Relaxed point defects in BeGeN2 (Pna21)

Each is one defect in a periodic cell, named by the atoms that it adds and removes. Nearby atoms may have rearranged, and its site needn't be the most stable one. Unless it was free, the lattice is the bulk crystal's, which may come from another functional.

One interstitial Cu atom (Be32CuGe32N64, atomic moments summing to 0.7 μB), loosely relaxed in r2SCAN:
129
Lattice="0 5.9063 -9.6753 0 -5.9063 -9.6753 -10.2882 5.9063 0" pbc="T T T"
N -2.198 2.281 -17.588
N -9.939 6.562 -17.584
N -4.663 3.72 -17.483
N -7.254 5.077 -17.502
Be -0.41 -0.734 -16.928
Ge -3.014 0.744 -16.935
Ge -5.614 2.232 -16.927
Be -8.133 3.686 -16.942
N -0.371 -0.678 -15.167
N -8.084 3.634 -15.175
N -2.942 3.637 -15.168
N -5.507 5.224 -15.165
N -3.038 0.795 -15.057
N -5.612 2.162 -15.053
N -0.47 2.161 -15.058
N -8.211 6.696 -15.028
Ge -2.102 -0.731 -14.509
Be -4.724 0.748 -14.498
Be -7.299 2.217 -14.51
Be -2.157 2.215 -14.514
Ge -9.821 3.693 -14.516
Ge -4.671 3.68 -14.501
Ge -7.254 5.173 -14.51
Be -9.891 6.644 -14.502
N -7.34 2.276 -12.755
N -2.197 2.275 -12.759
N -4.77 0.688 -12.748
N -9.927 6.591 -12.749
N -4.748 6.568 -12.7
N -7.352 8.187 -12.734
N -2.105 -0.79 -12.637
N -4.672 3.746 -12.63
N -9.823 3.753 -12.645
N -7.245 5.123 -12.64
N -2.095 5.113 -12.634
N -9.822 9.656 -12.633
Ge -0.457 -3.683 -12.091
Be -2.981 -2.209 -12.088
Be -5.549 -0.739 -12.1
Be -0.418 -0.734 -12.093
Ge -8.18 0.728 -12.123
Ge -3.033 0.74 -12.095
Ge -5.609 2.222 -12.078
Ge -0.469 2.223 -12.089
Be -8.136 3.703 -12.111
Be -2.971 3.694 -12.095
Be -5.549 5.166 -12.078
Ge -8.192 6.65 -12.104
N -2.911 3.638 -10.353
N -8.112 3.667 -10.375
N -2.94 -2.267 -10.327
N -5.517 -0.677 -10.343
N -0.38 -0.667 -10.339
N -8.197 0.775 -10.26
N -5.516 5.237 -10.341
N -0.366 5.229 -10.338
N -8.091 9.541 -10.345
N -0.461 -3.741 -10.216
N -3.034 0.804 -10.224
N -5.612 2.17 -10.2
N -0.465 2.167 -10.218
N -8.196 6.724 -10.234
N -3.026 6.702 -10.2
N -5.612 8.072 -10.228
Be -2.154 -3.686 -9.667
Ge -4.679 -2.216 -9.686
Ge -7.254 -0.736 -9.695
Ge -2.109 -0.725 -9.67
Be -9.876 0.736 -9.672
Be -4.721 0.742 -9.681
Be -7.39 2.212 -9.733
Be -2.151 2.219 -9.677
Ge -9.835 3.705 -9.68
Ge -4.629 3.709 -9.673
Ge -7.263 5.203 -9.726
Ge -2.092 5.173 -9.663
Be -9.884 6.655 -9.678
Be -4.728 6.656 -9.68
Be -7.303 8.132 -9.687
Ge -9.819 9.601 -9.677
N -7.73 2.322 -8.056
N -4.665 0.541 -7.952
N -2.188 2.281 -7.915
N -9.923 6.597 -7.915
N -4.747 6.649 -7.921
N -7.344 8.184 -7.921
N -2.09 -0.793 -7.796
Cu -6.274 3.408 -7.805
N -9.926 3.79 -7.806
N -4.518 3.94 -7.826
N -7.288 5.146 -7.84
N -2.068 5.127 -7.792
N -9.815 9.657 -7.801
Ge -0.472 -3.7 -7.261
Be -2.974 -2.212 -7.255
Be -5.532 -0.838 -7.281
Be -0.444 -0.724 -7.255
Ge -0.46 2.232 -7.258
Ge -8.194 6.664 -7.261
Ge -8.193 0.713 -7.246
Ge -2.986 0.739 -7.246
Be -8.349 3.707 -7.233
Be -2.961 3.705 -7.249
Be -5.399 5.292 -7.219
Ge -5.783 1.571 -6.942
N -0.372 -0.675 -5.492
N -8.106 3.631 -5.502
N -2.922 3.631 -5.488
N -5.502 5.234 -5.49
N -3.029 0.795 -5.367
N -0.461 2.163 -5.383
N -8.179 6.701 -5.389
N -5.576 2.116 -5.19
Ge -7.248 5.169 -4.854
Ge -2.101 -0.735 -4.829
Be -7.326 2.213 -4.785
Be -2.148 2.216 -4.824
Ge -9.839 3.69 -4.826
Ge -4.654 3.689 -4.843
Be -9.878 6.649 -4.839
Be -4.681 0.71 -4.728
N -2.193 2.273 -3.066
N -9.918 6.59 -3.087
N -4.666 3.757 -2.96
N -7.244 5.107 -2.983
Be -0.409 -0.735 -2.416
Ge -3.014 0.733 -2.391
Ge -5.601 2.223 -2.43
Be -8.131 3.695 -2.418

One interstitial Cu atom (Be32CuGe32N64, charge +2, atomic moments summing to 0.8 μB), loosely relaxed in r2SCAN:
129
Lattice="0 5.9063 -9.6753 0 -5.9063 -9.6753 -10.2882 5.9063 0" pbc="T T T"
N -2.207 2.278 -17.581
N -9.925 6.59 -17.59
N -4.69 3.749 -17.454
N -7.258 5.12 -17.498
Be -0.415 -0.74 -16.93
Ge -3.04 0.742 -16.92
Ge -5.617 2.208 -16.909
Be -8.142 3.672 -16.919
N -0.36 -0.682 -15.178
N -8.092 3.635 -15.171
N -2.938 3.646 -15.174
N -0.464 2.159 -15.059
N -5.534 5.218 -15.112
N -3.04 0.791 -15.036
N -5.607 2.159 -15.026
N -8.181 6.699 -15.035
Ge -2.092 -0.752 -14.543
Be -4.73 0.734 -14.511
Be -7.322 2.216 -14.523
Be -2.143 2.23 -14.534
Ge -9.826 3.684 -14.509
Ge -4.661 3.694 -14.512
Ge -7.269 5.163 -14.48
Be -9.882 6.645 -14.505
N -7.372 2.281 -12.762
N -2.17 2.314 -12.783
N -2.083 -0.821 -12.669
N -9.919 6.585 -12.748
N -4.774 6.59 -12.726
N -7.355 8.17 -12.726
N -4.754 0.685 -12.638
N -9.823 3.746 -12.636
N -4.661 3.773 -12.64
N -7.255 5.108 -12.614
N -2.104 5.117 -12.619
N -9.82 9.663 -12.644
Ge -2.922 0.746 -12.2
Ge -5.636 2.286 -12.185
Ge -0.471 -3.684 -12.088
Be -2.983 -2.219 -12.078
Be -5.598 -0.794 -12.134
Be -0.403 -0.747 -12.097
Ge -8.193 0.731 -12.117
Ge -0.444 2.229 -12.099
Be -8.155 3.704 -12.091
Be -2.971 3.706 -12.084
Be -5.56 5.182 -12.08
Ge -8.19 6.633 -12.073
Be -4.627 0.674 -10.543
N -5.571 -0.753 -10.359
N -8.155 9.454 -10.357
N -2.953 -2.274 -10.321
N -0.389 -0.681 -10.336
N -3.011 0.783 -10.309
N -5.597 2.191 -10.294
N -2.944 3.634 -10.326
N -8.12 3.652 -10.333
N -5.524 5.217 -10.319
N -0.377 5.222 -10.324
N -0.473 -3.751 -10.212
N -8.181 0.777 -10.225
N -0.496 2.139 -10.226
N -8.198 6.683 -10.201
N -3.048 6.7 -10.203
N -5.628 8.054 -10.2
Be -2.164 -3.698 -9.664
Ge -4.675 -2.257 -9.652
Ge -7.376 -0.858 -9.728
Ge -2.117 -0.738 -9.681
Be -9.9 0.738 -9.666
Be -2.171 2.21 -9.691
Be -7.408 2.286 -9.71
Ge -9.854 3.696 -9.669
Ge -4.664 3.704 -9.666
Ge -7.257 5.172 -9.659
Ge -2.112 5.177 -9.663
Be -9.891 6.635 -9.669
Be -4.737 6.639 -9.66
Be -7.318 8.08 -9.658
Ge -9.882 9.566 -9.667
Cu -5.932 0.799 -8.964
N -7.333 2.261 -7.893
N -2.205 2.275 -7.922
N -9.926 6.587 -7.91
N -4.775 6.59 -7.898
N -7.348 8.178 -7.902
N -2.117 -0.787 -7.808
N -9.826 3.75 -7.797
N -4.677 3.761 -7.787
N -7.251 5.109 -7.784
N -2.109 5.116 -7.787
N -9.823 9.651 -7.799
N -4.786 0.701 -7.549
Ge -0.473 -3.683 -7.253
Be -2.984 -2.209 -7.25
Be -0.418 -0.736 -7.252
Ge -8.194 6.64 -7.25
Ge -8.22 0.73 -7.217
Ge -2.977 0.747 -7.21
Ge -0.466 2.22 -7.247
Be -8.154 3.712 -7.244
Be -2.981 3.696 -7.249
Be -5.557 5.191 -7.241
Be -5.555 -0.798 -7.149
Ge -5.626 2.341 -7.084
N -0.378 -0.677 -5.495
N -8.093 3.628 -5.492
N -2.95 3.622 -5.492
N -5.515 5.233 -5.467
N -0.474 2.16 -5.376
N -8.19 6.7 -5.377
N -3.03 0.797 -5.344
N -5.629 2.201 -5.263
Ge -2.1 -0.733 -4.813
Be -4.731 0.741 -4.799
Be -7.327 2.221 -4.787
Be -2.157 2.214 -4.814
Ge -9.831 3.693 -4.843
Ge -4.659 3.718 -4.781
Ge -7.264 5.169 -4.844
Be -9.886 6.645 -4.834
N -2.205 2.276 -3.06
N -9.926 6.587 -3.071
N -7.26 5.105 -2.964
N -4.673 3.75 -2.924
Be -0.418 -0.737 -2.412
Ge -3.038 0.739 -2.402
Ge -5.618 2.212 -2.401
Be -8.155 3.669 -2.441

One interstitial Co atom (Be32CoGe32N64, charge +3), loosely relaxed in r2SCAN:
129
Lattice="0 5.9063 -9.6753 0 -5.9063 -9.6753 -10.2882 5.9063 0" pbc="T T T"
N -2.205 2.282 -17.583
N -9.931 6.595 -17.584
N -4.674 3.756 -17.446
Be -0.426 -0.74 -16.917
Ge -3.037 0.744 -16.917
Ge -5.606 2.219 -16.905
Be -8.168 3.613 -16.903
N -0.364 -0.675 -15.172
N -8.083 3.646 -15.181
N -2.94 3.643 -15.161
N -5.512 5.234 -15.156
N -0.466 2.159 -15.054
N -3.037 0.798 -15.044
N -5.609 2.17 -15.034
N -8.178 6.701 -15.036
Ge -2.095 -0.73 -14.512
Be -4.726 0.746 -14.508
Be -7.295 2.22 -14.511
Be -2.159 2.223 -14.51
Ge -9.824 3.696 -14.506
Ge -4.665 3.694 -14.495
Ge -7.242 5.169 -14.492
Be -9.888 6.646 -14.493
N -2.197 2.288 -12.757
N -7.341 8.167 -12.754
N -4.765 0.679 -12.73
N -7.338 2.284 -12.733
N -9.916 6.584 -12.747
N -4.77 6.592 -12.732
N -2.093 -0.8 -12.64
N -9.814 3.748 -12.637
N -4.671 3.754 -12.613
N -7.245 5.113 -12.63
N -2.102 5.122 -12.626
N -9.827 9.652 -12.649
Ge -0.463 -3.682 -12.089
Be -2.977 -2.21 -12.079
Be -5.559 -0.72 -12.11
Be -0.406 -0.74 -12.096
Ge -8.166 0.739 -12.122
Ge -3.002 0.737 -12.137
Ge -5.595 2.224 -12.126
Ge -0.466 2.215 -12.104
Be -8.14 3.713 -12.107
Be -2.975 3.7 -12.085
Be -5.555 5.174 -12.081
Ge -8.186 6.637 -12.09
N -8.192 9.374 -10.392
N -2.949 -2.264 -10.321
N -5.569 -0.655 -10.27
N -0.369 -0.68 -10.333
N -2.959 0.792 -10.256
N -2.936 3.639 -10.319
N -8.122 3.687 -10.347
N -5.521 5.23 -10.318
N -0.362 5.225 -10.32
N -0.454 -3.75 -10.209
N -8.103 0.753 -10.186
N -0.494 2.134 -10.225
N -5.575 2.164 -10.2
N -8.19 6.684 -10.213
N -3.044 6.71 -10.206
N -5.629 8.09 -10.204
Ge -7.388 -0.988 -9.796
Be -4.476 0.798 -9.772
Be -2.164 -3.695 -9.66
Ge -2.084 -0.748 -9.674
Be -2.138 2.223 -9.678
Be -7.418 2.398 -9.73
Ge -9.85 3.702 -9.668
Ge -7.25 5.194 -9.66
Ge -2.108 5.191 -9.663
Be -9.88 6.639 -9.669
Be -4.728 6.66 -9.656
Be -7.314 8.051 -9.661
Ge -9.906 9.556 -9.663
Ge -4.66 -2.235 -9.632
Be -9.91 0.738 -9.638
Ge -4.65 3.74 -9.642
Co -6.354 0.792 -9.05
N -7.254 2.176 -7.951
N -7.187 -0.688 -7.901
N -4.784 0.734 -7.897
N -2.196 2.284 -7.913
N -9.915 6.591 -7.906
N -4.773 6.602 -7.901
N -7.342 8.184 -7.907
N -2.108 -0.791 -7.802
N -9.807 3.742 -7.794
N -4.658 3.79 -7.774
N -7.247 5.115 -7.785
N -2.099 5.123 -7.789
N -9.81 9.653 -7.795
Ge -0.483 -3.674 -7.243
Be -2.978 -2.213 -7.235
Be -5.508 -0.769 -7.194
Be -0.406 -0.725 -7.239
Ge -8.251 0.724 -7.194
Ge -2.986 0.741 -7.244
Ge -0.46 2.215 -7.232
Be -2.962 3.714 -7.232
Be -8.171 3.78 -7.226
Be -5.548 5.2 -7.23
Ge -8.187 6.646 -7.236
Ge -5.546 2.316 -7.129
N -0.372 -0.671 -5.49
N -8.087 3.63 -5.506
N -2.941 3.639 -5.48
N -5.512 5.234 -5.473
N -3.047 0.799 -5.385
N -0.464 2.162 -5.365
N -8.178 6.702 -5.362
N -5.601 2.187 -5.31
Ge -2.105 -0.73 -4.823
Be -4.724 0.742 -4.804
Be -7.305 2.22 -4.813
Be -2.159 2.226 -4.82
Ge -9.835 3.691 -4.842
Ge -4.655 3.726 -4.78
Ge -7.246 5.169 -4.833
Be -9.872 6.647 -4.825
N -2.197 2.277 -3.064
N -9.904 6.587 -3.046
N -4.677 3.767 -2.911
N -7.251 5.097 -2.943
Be -8.167 3.644 -2.478
Be -0.411 -0.74 -2.416
Ge -3.033 0.742 -2.405
Ge -5.609 2.221 -2.409

One interstitial Co atom (Be32CoGe32N64, charge +1, atomic moments summing to 2 μB), loosely relaxed in r2SCAN:
129
Lattice="0 5.9063 -9.6753 0 -5.9063 -9.6753 -10.2882 5.9063 0" pbc="T T T"
N -2.204 2.276 -17.578
N -9.933 6.588 -17.582
N -4.672 3.742 -17.458
N -7.269 5.086 -17.469
Be -0.421 -0.741 -16.919
Ge -3.037 0.738 -16.919
Ge -5.612 2.216 -16.914
Be -8.139 3.672 -16.908
N -0.368 -0.682 -15.164
N -8.09 3.629 -15.157
N -2.941 3.637 -15.16
N -5.515 5.226 -15.154
N -3.04 0.793 -15.044
N -5.613 2.162 -15.04
N -0.467 2.157 -15.048
N -8.184 6.695 -15.031
Ge -2.102 -0.736 -14.512
Be -4.732 0.739 -14.505
Be -7.306 2.213 -14.5
Be -2.158 2.217 -14.507
Ge -9.825 3.688 -14.501
Ge -4.671 3.689 -14.502
Ge -7.25 5.164 -14.498
Be -9.883 6.642 -14.494
N -2.198 2.279 -12.752
N -4.768 0.675 -12.738
N -7.346 2.274 -12.735
N -9.918 6.583 -12.74
N -4.77 6.588 -12.735
N -7.344 8.169 -12.745
N -2.099 -0.802 -12.638
N -9.823 3.745 -12.629
N -4.671 3.754 -12.628
N -7.247 5.109 -12.628
N -2.104 5.114 -12.619
N -9.829 9.649 -12.635
Ge -0.467 -3.688 -12.082
Be -2.98 -2.216 -12.078
Be -5.554 -0.743 -12.091
Be -0.412 -0.743 -12.088
Ge -8.19 0.732 -12.102
Ge -3.017 0.732 -12.122
Ge -5.601 2.225 -12.116
Ge -0.467 2.214 -12.091
Be -8.14 3.704 -12.099
Be -2.979 3.695 -12.082
Be -5.557 5.171 -12.084
Ge -8.184 6.635 -12.086
N -8.158 9.43 -10.368
N -2.94 -2.274 -10.318
N -5.523 -0.707 -10.317
N -0.374 -0.679 -10.327
N -2.935 3.636 -10.321
N -8.124 3.68 -10.344
N -5.521 5.233 -10.321
N -0.376 5.218 -10.321
N -0.47 -3.748 -10.205
N -8.208 0.771 -10.22
N -2.981 0.789 -10.244
N -0.486 2.14 -10.215
N -5.572 2.198 -10.241
N -8.192 6.687 -10.21
N -3.045 6.703 -10.204
N -5.623 8.063 -10.204
Be -4.54 0.739 -9.757
Be -2.161 -3.696 -9.661
Ge -4.669 -2.239 -9.655
Ge -7.346 -0.906 -9.745
Ge -2.093 -0.747 -9.661
Be -9.895 0.733 -9.66
Be -2.147 2.216 -9.667
Be -7.428 2.347 -9.731
Ge -9.851 3.698 -9.66
Ge -4.661 3.719 -9.661
Ge -7.251 5.186 -9.656
Ge -2.112 5.18 -9.662
Be -9.88 6.639 -9.663
Be -4.734 6.648 -9.66
Be -7.314 8.071 -9.66
Ge -9.877 9.567 -9.66
Co -6.374 0.826 -8.96
N -7.361 2.305 -7.861
N -2.187 2.279 -7.904
N -9.915 6.587 -7.902
N -4.773 6.591 -7.9
N -7.347 8.175 -7.904
N -2.092 -0.797 -7.789
N -4.706 0.695 -7.847
N -9.822 3.748 -7.788
N -4.664 3.769 -7.786
N -7.248 5.114 -7.784
N -2.105 5.116 -7.788
N -9.82 9.652 -7.791
Ge -0.474 -3.682 -7.243
Be -2.979 -2.214 -7.239
Be -5.52 -0.766 -7.211
Be -0.408 -0.739 -7.241
Ge -8.227 0.725 -7.211
Ge -2.984 0.739 -7.219
Ge -0.456 2.218 -7.237
Ge -5.578 2.276 -7.176
Be -8.143 3.717 -7.227
Be -2.972 3.698 -7.24
Be -5.554 5.182 -7.238
Ge -8.184 6.64 -7.238
N -0.373 -0.679 -5.485
N -8.092 3.635 -5.476
N -2.943 3.631 -5.482
N -5.518 5.226 -5.478
N -3.03 0.794 -5.354
N -0.466 2.159 -5.366
N -8.184 6.699 -5.364
N -5.608 2.17 -5.332
Ge -2.102 -0.737 -4.816
Be -4.724 0.736 -4.814
Be -7.309 2.215 -4.816
Be -2.156 2.215 -4.815
Ge -9.831 3.689 -4.83
Ge -4.668 3.704 -4.804
Ge -7.253 5.17 -4.823
Be -9.88 6.643 -4.825
N -2.2 2.274 -3.06
N -9.924 6.585 -3.066
N -4.674 3.748 -2.937
N -7.253 5.102 -2.943
Be -0.416 -0.742 -2.408
Ge -3.036 0.737 -2.404
Ge -5.611 2.216 -2.405
Be -8.154 3.661 -2.449

One interstitial Co atom (Be32CoGe32N64, charge -1), loosely relaxed in r2SCAN:
129
Lattice="0 5.9063 -9.6753 0 -5.9063 -9.6753 -10.2882 5.9063 0" pbc="T T T"
N -2.174 2.256 -17.591
N -9.894 6.568 -17.585
N -4.643 3.625 -17.469
N -7.232 4.934 -17.513
Be -0.398 -0.74 -16.938
Ge -3.03 0.734 -16.94
Ge -5.627 2.176 -16.931
Be -8.136 3.65 -16.948
N -0.364 -0.678 -15.175
N -8.091 3.626 -15.173
N -2.941 3.63 -15.174
N -5.505 5.216 -15.171
N -3.037 0.796 -15.063
N -5.621 2.154 -15.053
N -0.465 2.159 -15.061
N -8.204 6.702 -15.003
Ge -2.094 -0.729 -14.522
Be -4.735 0.751 -14.51
Be -7.307 2.215 -14.512
Be -2.154 2.22 -14.523
Ge -9.825 3.684 -14.523
Ge -4.677 3.68 -14.512
Ge -7.245 5.169 -14.526
Be -9.88 6.645 -14.496
N -4.766 0.678 -12.763
N -7.344 2.272 -12.762
N -2.197 2.279 -12.768
N -4.779 6.588 -12.753
N -2.097 -0.799 -12.651
N -9.925 6.587 -12.745
N -7.353 8.182 -12.737
N -9.826 3.744 -12.649
N -4.676 3.742 -12.64
N -7.247 5.111 -12.648
N -2.114 5.113 -12.641
N -9.832 9.655 -12.64
Ge -0.468 -3.689 -12.095
Be -2.977 -2.212 -12.072
Be -5.557 -0.752 -12.103
Be -0.415 -0.742 -12.092
Ge -8.194 0.734 -12.119
Ge -3.023 0.733 -12.122
Ge -5.608 2.212 -12.092
Ge -0.47 2.22 -12.091
Be -8.133 3.698 -12.11
Be -2.991 3.69 -12.094
Be -5.56 5.161 -12.093
Ge -8.185 6.635 -12.097
N -5.524 -0.743 -10.41
N -8.107 3.657 -10.374
N -8.103 9.526 -10.359
N -2.938 -2.279 -10.322
N -0.376 -0.685 -10.341
N -8.223 0.788 -10.264
N -2.998 0.789 -10.267
N -2.953 3.629 -10.332
N -5.522 5.209 -10.333
N -0.381 5.222 -10.338
N -0.468 -3.749 -10.22
N -5.605 2.131 -10.215
N -0.472 2.16 -10.22
N -8.191 6.694 -10.225
N -3.043 6.695 -10.219
N -5.615 8.048 -10.22
Be -2.155 -3.695 -9.672
Ge -4.681 -2.232 -9.664
Ge -7.254 -0.741 -9.702
Ge -2.104 -0.739 -9.657
Be -4.65 0.624 -9.738
Be -9.87 0.732 -9.68
Be -7.351 2.242 -9.699
Be -2.166 2.209 -9.682
Ge -9.826 3.692 -9.676
Ge -4.688 3.667 -9.659
Ge -7.258 5.169 -9.674
Ge -2.111 5.165 -9.675
Be -9.884 6.64 -9.68
Be -4.738 6.634 -9.677
Be -7.311 8.115 -9.682
Ge -9.822 9.594 -9.68
Co -6.299 0.908 -8.158
N -4.576 0.257 -8.103
N -7.477 2.451 -7.971
N -2.222 2.272 -7.92
N -9.932 6.587 -7.92
N -4.763 6.581 -7.921
N -7.357 8.146 -7.922
N -2.052 -0.813 -7.788
N -9.852 3.771 -7.804
N -4.619 3.883 -7.787
N -7.255 5.141 -7.796
N -2.082 5.117 -7.8
N -9.831 9.639 -7.805
Ge -0.438 -3.697 -7.265
Be -2.962 -2.235 -7.264
Be -0.426 -0.741 -7.261
Ge -3.055 0.705 -7.275
Ge -0.489 2.214 -7.268
Be -8.182 3.736 -7.251
Be -2.969 3.711 -7.253
Be -5.545 5.226 -7.257
Ge -8.205 6.643 -7.259
Be -5.493 -0.883 -7.243
Ge -8.167 0.732 -7.2
Ge -5.665 2.514 -7.114
N -0.384 -0.674 -5.495
N -8.107 3.646 -5.489
N -2.938 3.645 -5.49
N -5.519 5.247 -5.488
N -3.051 0.804 -5.385
N -0.479 2.161 -5.39
N -8.198 6.705 -5.384
N -5.614 2.249 -5.274
Ge -2.121 -0.727 -4.845
Be -4.738 0.756 -4.849
Be -7.321 2.234 -4.802
Be -2.168 2.214 -4.84
Ge -9.839 3.696 -4.837
Ge -4.651 3.744 -4.779
Ge -7.26 5.179 -4.844
Be -9.893 6.647 -4.843
N -2.204 2.273 -3.074
N -9.934 6.586 -3.096
N -7.256 5.111 -2.979
N -4.656 3.756 -2.927
Be -0.423 -0.738 -2.421
Ge -3.044 0.735 -2.419
Ge -5.612 2.222 -2.415
Be -8.14 3.691 -2.42

One interstitial Co atom (Be32CoGe32N64, atomic moments summing to 1 μB), loosely relaxed in r2SCAN:
129
Lattice="0 5.9063 -9.6753 0 -5.9063 -9.6753 -10.2882 5.9063 0" pbc="T T T"
N -2.194 2.258 -17.591
N -9.934 6.577 -17.596
N -4.654 3.638 -17.47
N -7.246 5.075 -17.504
Be -0.414 -0.74 -16.938
Ge -3.036 0.73 -16.932
Ge -5.621 2.176 -16.921
Be -8.127 3.682 -16.933
N -0.361 -0.674 -15.18
N -8.083 3.638 -15.175
N -2.943 3.632 -15.17
N -5.497 5.221 -15.179
N -3.039 0.794 -15.056
N -0.465 2.161 -15.063
N -5.618 2.153 -15.044
N -8.179 6.712 -15.05
Ge -2.092 -0.731 -14.523
Be -4.735 0.747 -14.503
Be -7.303 2.218 -14.509
Be -2.156 2.219 -14.519
Ge -9.821 3.69 -14.521
Ge -4.675 3.678 -14.505
Ge -7.237 5.176 -14.529
Be -9.877 6.65 -14.51
N -2.196 2.28 -12.768
N -9.918 6.587 -12.756
N -4.774 6.581 -12.75
N -2.093 -0.805 -12.654
N -4.768 0.673 -12.746
N -7.343 2.271 -12.748
N -7.245 5.115 -12.653
N -7.353 8.177 -12.74
N -9.821 3.745 -12.649
N -4.681 3.735 -12.626
N -2.113 5.109 -12.635
N -9.83 9.654 -12.639
Ge -0.467 -3.686 -12.097
Be -2.974 -2.216 -12.076
Be -5.558 -0.758 -12.099
Be -0.411 -0.742 -12.098
Ge -8.195 0.732 -12.118
Ge -3.014 0.729 -12.13
Ge -5.61 2.204 -12.078
Ge -0.468 2.217 -12.096
Be -8.136 3.704 -12.112
Be -2.99 3.687 -12.088
Be -5.559 5.158 -12.088
Ge -8.185 6.634 -12.094
N -5.534 -0.75 -10.388
N -8.117 3.664 -10.371
N -8.119 9.496 -10.358
N -2.938 -2.28 -10.324
N -0.373 -0.681 -10.345
N -2.979 0.782 -10.276
N -2.955 3.624 -10.326
N -5.524 5.207 -10.326
N -0.386 5.219 -10.336
N -0.469 -3.748 -10.221
N -8.213 0.772 -10.249
N -5.611 2.138 -10.189
N -0.475 2.153 -10.223
N -8.191 6.692 -10.222
N -3.047 6.694 -10.215
N -5.619 8.041 -10.219
Be -4.579 0.585 -9.752
Be -2.159 -3.698 -9.672
Ge -4.675 -2.252 -9.665
Ge -7.285 -0.795 -9.739
Ge -2.096 -0.745 -9.658
Be -9.891 0.73 -9.68
Be -2.159 2.208 -9.682
Be -7.414 2.275 -9.732
Ge -9.839 3.697 -9.674
Ge -7.259 5.173 -9.669
Ge -2.118 5.165 -9.671
Be -9.884 6.641 -9.678
Be -4.739 6.63 -9.673
Be -7.311 8.099 -9.678
Ge -9.844 9.586 -9.677
Ge -4.684 3.674 -9.648
Co -6.224 0.988 -8.403
N -4.533 0.282 -8.1
N -7.533 2.412 -7.952
N -2.204 2.277 -7.919
N -9.923 6.593 -7.917
N -4.771 6.571 -7.914
N -7.35 8.177 -7.917
N -2.042 -0.818 -7.786
N -9.856 3.773 -7.802
N -4.65 3.828 -7.77
N -7.26 5.137 -7.792
N -2.1 5.108 -7.797
N -9.818 9.653 -7.804
Ge -0.465 -3.681 -7.264
Be -2.966 -2.23 -7.259
Be -5.438 -0.85 -7.251
Be -0.417 -0.737 -7.255
Ge -3.01 0.711 -7.267
Ge -0.472 2.223 -7.261
Ge -8.197 6.656 -7.255
Ge -8.215 0.757 -7.24
Be -8.2 3.749 -7.247
Be -2.975 3.697 -7.244
Be -5.553 5.211 -7.244
Ge -5.692 2.461 -7.082
N -0.38 -0.672 -5.491
N -8.106 3.649 -5.488
N -2.938 3.639 -5.487
N -5.52 5.239 -5.481
N -3.042 0.802 -5.382
N -0.471 2.165 -5.386
N -8.192 6.71 -5.379
N -5.615 2.223 -5.27
Ge -2.116 -0.731 -4.836
Be -4.721 0.742 -4.838
Be -7.329 2.234 -4.798
Be -2.161 2.214 -4.834
Ge -9.84 3.697 -4.835
Ge -4.65 3.737 -4.78
Ge -7.261 5.181 -4.839
Be -9.889 6.65 -4.839
N -2.203 2.271 -3.073
N -9.931 6.585 -3.087
N -7.257 5.107 -2.969
N -4.662 3.749 -2.927
Be -0.424 -0.741 -2.42
Ge -3.04 0.733 -2.415
Ge -5.612 2.212 -2.416
Be -8.146 3.681 -2.431
